Relaxed structures from a DFT study of CF2 adsorbed on fluorinated monoclinic HfO2(001), with 7.6 bridging F per nm²

They can include metastable forms and reference structures, such as a clean host or a free molecule. Learned potentials proposed many of the starting structures, and made any amorphous part.

A slab (CF18Hf32O56), relaxed in r2SCAN+rVV10 with the first 28 atoms held:
107
Lattice="10.179 0 0 0 10.3684 0 0 0 27" pbc="T T F"
F 4.031 1.17 5
F 9.121 1.17 5
F 4.032 6.354 5
F 9.121 6.354 5
O 4.256 3.743 5.235
O 9.346 3.743 5.235
O 4.256 8.927 5.235
O 9.346 8.927 5.235
F 1.398 0.967 5.609
F 6.487 0.967 5.609
F 1.398 6.151 5.609
F 6.488 6.151 5.609
Hf 3.034 4.912 6.149
Hf 8.123 4.912 6.149
Hf 3.034 10.096 6.149
Hf 8.123 10.096 6.149
Hf 0.001 2.387 6.374
Hf 5.09 2.387 6.374
Hf 0.001 7.572 6.374
Hf 5.09 7.572 6.374
O 1.676 3.53 6.748
O 6.765 3.53 6.748
O 1.676 8.714 6.748
O 6.765 8.714 6.748
O 3.606 1.24 7.465
O 8.695 1.24 7.466
O 3.606 6.424 7.466
O 8.695 6.424 7.465
O 4.037 3.889 7.775
O 9.127 3.89 7.775
O 4.039 9.07 7.761
O 9.127 9.07 7.761
O 0.855 1.599 8.253
O 5.946 1.595 8.251
O 0.85 6.778 8.272
O 5.948 6.773 8.263
Hf 2.452 2.783 8.672
Hf 7.548 2.777 8.664
Hf 2.463 7.956 8.658
Hf 7.552 7.953 8.661
Hf 4.699 0.232 9.102
Hf 9.798 0.224 9.096
Hf 4.714 5.405 9.116
Hf 9.81 5.404 9.139
O 1.265 9.399 9.434
O 6.346 9.388 9.44
O 1.27 4.214 9.478
O 6.366 4.22 9.467
O 8.232 1.32 10.039
O 3.136 1.328 10.051
O 3.147 6.5 10.051
O 8.209 6.512 10.118
O 8.705 3.847 10.349
O 3.601 9.023 10.322
O 8.698 9.027 10.319
O 3.625 3.855 10.357
O 0.414 0.966 10.919
O 5.492 0.97 10.911
O 0.378 6.124 10.977
O 5.497 6.136 10.963
Hf 7.134 10.146 11.245
Hf 7.137 4.938 11.311
Hf 2.084 4.958 11.349
Hf 2.047 10.122 11.267
Hf 4.293 2.411 11.735
Hf 9.42 2.402 11.717
Hf 4.235 7.546 11.723
Hf 9.355 7.582 11.745
O 5.968 3.51 12.1
O 0.767 8.761 12.094
O 5.841 8.801 12.131
O 0.832 3.589 12.161
O 2.723 1.282 12.623
O 7.844 1.271 12.603
O 2.657 6.523 12.614
O 8.317 3.908 12.923
O 7.726 6.435 12.863
O 3.131 9.122 12.885
O 8.205 9.109 12.867
O 3.207 3.935 12.967
O 5.116 1.544 13.595
O 0.025 1.629 13.621
O 10.105 6.829 13.624
O 5.008 6.859 13.627
Hf 6.634 8.023 13.907
Hf 1.755 2.732 13.993
Hf 6.764 2.704 13.976
Hf 1.659 7.926 13.98
Hf 3.724 0.218 14.236
Hf 8.856 0.249 14.204
Hf 8.975 5.318 14.26
Hf 3.767 5.476 14.604
F 5.325 3.961 14.682
F 0.295 9.387 14.747
F 0.298 4.115 14.797
F 5.388 9.422 14.81
O 2.514 1.359 15.173
O 7.661 1.405 15.161
O 2.216 6.514 15.151
F 7.701 4.063 15.318
F 2.791 9.076 15.348
F 7.87 9.092 15.294
F 2.683 3.899 15.449
C 7.277 6.916 15.93
O 8.393 6.354 15.985
F 4.681 5.884 16.224
F 6.828 7.262 17.112

A slab (CF18Hf32O56), relaxed in r2SCAN+rVV10 with the first 28 atoms held:
107
Lattice="10.179 0 0 0 10.3684 0 0 0 27" pbc="T T F"
F 4.031 1.17 5
F 9.121 1.17 5
F 4.032 6.354 5
F 9.121 6.354 5
O 4.256 3.743 5.235
O 9.346 3.743 5.235
O 4.256 8.927 5.235
O 9.346 8.927 5.235
F 1.398 0.967 5.609
F 6.487 0.967 5.609
F 1.398 6.151 5.609
F 6.488 6.151 5.609
Hf 3.034 4.912 6.149
Hf 8.123 4.912 6.149
Hf 3.034 10.096 6.149
Hf 8.123 10.096 6.149
Hf 0.001 2.387 6.374
Hf 5.09 2.387 6.374
Hf 0.001 7.572 6.374
Hf 5.09 7.572 6.374
O 1.676 3.53 6.748
O 6.765 3.53 6.748
O 1.676 8.714 6.748
O 6.765 8.714 6.748
O 3.606 1.24 7.465
O 8.695 1.24 7.466
O 3.606 6.424 7.466
O 8.695 6.424 7.465
O 4.037 3.889 7.775
O 9.127 3.89 7.775
O 4.039 9.07 7.761
O 9.127 9.07 7.761
O 0.855 1.599 8.253
O 5.946 1.595 8.251
O 0.85 6.778 8.272
O 5.948 6.773 8.263
Hf 2.452 2.783 8.672
Hf 7.548 2.777 8.664
Hf 2.463 7.956 8.658
Hf 7.552 7.953 8.661
Hf 4.699 0.232 9.102
Hf 9.799 0.224 9.096
Hf 4.714 5.405 9.116
Hf 9.81 5.404 9.139
O 1.265 9.399 9.433
O 6.346 9.388 9.44
O 1.27 4.214 9.478
O 6.366 4.22 9.467
O 8.232 1.32 10.039
O 3.136 1.328 10.05
O 3.148 6.5 10.051
O 8.21 6.512 10.118
O 8.705 3.847 10.349
O 3.601 9.023 10.322
O 8.699 9.027 10.319
O 3.625 3.855 10.357
O 0.415 0.966 10.918
O 5.493 0.97 10.911
O 0.378 6.124 10.977
O 5.498 6.136 10.963
Hf 7.134 10.146 11.245
Hf 7.137 4.938 11.311
Hf 2.084 4.958 11.349
Hf 2.047 10.122 11.266
Hf 4.294 2.41 11.735
Hf 9.42 2.401 11.717
Hf 4.235 7.545 11.723
Hf 9.355 7.582 11.745
O 5.968 3.511 12.101
O 0.767 8.761 12.094
O 5.841 8.801 12.131
O 0.831 3.59 12.161
O 2.724 1.282 12.623
O 7.844 1.27 12.603
O 2.657 6.523 12.614
O 8.317 3.907 12.923
O 7.726 6.435 12.864
O 3.131 9.121 12.885
O 8.206 9.109 12.867
O 3.207 3.934 12.966
O 5.117 1.543 13.594
O 0.026 1.628 13.62
O 10.106 6.827 13.622
O 5.008 6.858 13.626
Hf 6.634 8.023 13.907
Hf 1.755 2.732 13.993
Hf 6.763 2.704 13.976
Hf 1.659 7.926 13.98
Hf 3.725 0.218 14.235
Hf 8.856 0.25 14.204
Hf 8.976 5.317 14.259
Hf 3.768 5.476 14.604
F 5.321 3.957 14.684
F 0.293 9.385 14.746
F 0.297 4.112 14.798
F 5.387 9.42 14.809
O 2.516 1.36 15.173
O 7.663 1.408 15.161
O 2.217 6.514 15.151
F 7.697 4.068 15.317
F 2.79 9.077 15.347
F 7.868 9.094 15.295
F 2.681 3.9 15.448
C 7.279 6.918 15.929
O 8.396 6.358 15.982
F 4.682 5.884 16.224
F 6.83 7.262 17.113

A slab (CF18Hf32O56), relaxed in r2SCAN+rVV10 with the first 28 atoms held:
107
Lattice="10.179 0 0 0 10.3684 0 0 0 27" pbc="T T F"
F 4.031 1.17 5
F 9.121 1.17 5
F 4.032 6.354 5
F 9.121 6.354 5
O 4.256 3.743 5.235
O 9.346 3.743 5.235
O 4.256 8.927 5.235
O 9.346 8.927 5.235
F 1.398 0.967 5.609
F 6.487 0.967 5.609
F 1.398 6.151 5.609
F 6.488 6.151 5.609
Hf 3.034 4.912 6.149
Hf 8.123 4.912 6.149
Hf 3.034 10.096 6.149
Hf 8.123 10.096 6.149
Hf 0.001 2.387 6.374
Hf 5.09 2.387 6.374
Hf 0.001 7.572 6.374
Hf 5.09 7.572 6.374
O 1.676 3.53 6.748
O 6.765 3.53 6.748
O 1.676 8.714 6.748
O 6.765 8.714 6.748
O 3.606 1.24 7.465
O 8.695 1.24 7.466
O 3.606 6.424 7.466
O 8.695 6.424 7.465
O 4.039 3.888 7.773
O 9.124 3.885 7.772
O 4.033 9.072 7.771
O 9.129 9.072 7.766
O 0.86 6.771 8.247
O 0.861 1.587 8.258
O 5.942 1.597 8.257
O 5.946 6.777 8.262
Hf 2.463 2.773 8.666
Hf 7.542 2.778 8.669
Hf 2.455 7.956 8.664
Hf 7.551 7.959 8.662
Hf 4.703 0.227 9.108
Hf 9.797 0.228 9.113
Hf 4.719 5.41 9.125
Hf 9.797 5.41 9.104
O 1.267 4.212 9.449
O 6.354 9.4 9.441
O 6.359 4.213 9.473
O 1.25 9.374 9.477
O 3.141 1.323 10.057
O 8.234 1.333 10.051
O 3.136 6.517 10.079
O 8.233 6.507 10.056
O 3.615 3.847 10.348
O 3.606 9.039 10.344
O 8.702 9.031 10.329
O 8.709 3.863 10.357
O 0.397 0.957 10.948
O 5.506 0.968 10.927
O 0.425 6.16 10.91
O 5.48 6.143 10.956
Hf 2.049 4.948 11.279
Hf 7.154 4.962 11.325
Hf 2.039 10.119 11.306
Hf 7.143 10.126 11.269
Hf 4.307 2.383 11.728
Hf 9.389 2.421 11.733
Hf 4.263 7.593 11.741
Hf 9.377 7.56 11.721
O 0.851 3.562 12.116
O 5.883 8.761 12.102
O 5.898 3.595 12.157
O 0.799 8.765 12.198
O 2.719 1.271 12.638
O 7.801 1.301 12.624
O 7.804 6.5 12.646
O 2.683 6.424 12.73
O 3.205 3.894 12.921
O 3.154 9.104 12.936
O 8.238 9.132 12.894
O 8.27 3.951 12.959
O 10.164 6.773 13.55
O 5.091 1.628 13.636
O 10.164 1.651 13.627
O 5.081 6.807 13.59
Hf 1.648 2.774 14.011
Hf 6.799 2.752 14.003
Hf 6.746 7.971 13.979
Hf 1.556 7.961 14.062
Hf 8.799 0.27 14.227
Hf 3.857 5.35 14.176
Hf 3.717 0.263 14.26
Hf 8.801 5.491 14.429
F 0.326 9.546 14.691
F 0.232 4.086 14.752
F 5.37 4.15 14.802
F 5.369 9.391 14.762
O 7.577 1.399 15.182
O 2.555 1.504 15.187
O 7.368 6.566 15.154
F 2.896 6.726 15.256
F 7.788 3.958 15.428
F 2.636 4.19 15.35
F 7.895 9.124 15.354
F 2.708 9.188 15.396
C 0.527 7.187 16.082
O 9.879 6.279 16.168
F 0.914 7.659 17.274
